Relaxed structures from a DFT study of the gas-phase oxidative addition CuI + NH3 → CuH(NH2)I

They can include metastable forms and fragments. Learned potentials proposed many of the starting structures.

A free molecule (1 Cu, 3 H, 1 I and 1 N atoms, triplet), relaxed in ωB97X-D3(BJ):
6
pbc="F F F"
Cu -0.504 0.819 0.518
H -0.102 2.241 0.186
I -1.585 -1.21 1.481
N 0.563 -0.311 -0.555
H 1.393 -0.792 -0.215
H 0.235 -0.746 -1.414

The reactants' complex (1 Cu, 3 H, 1 I and 1 N atoms, singlet), relaxed in ωB97X-D3(BJ):
6
pbc="F F F"
Cu 0.001 0.679 -0.87
I -0.013 2.138 -2.748
N 0.003 -0.533 0.685
H 0.599 -0.182 1.43
H 0.342 -1.458 0.435
H -0.931 -0.644 1.069
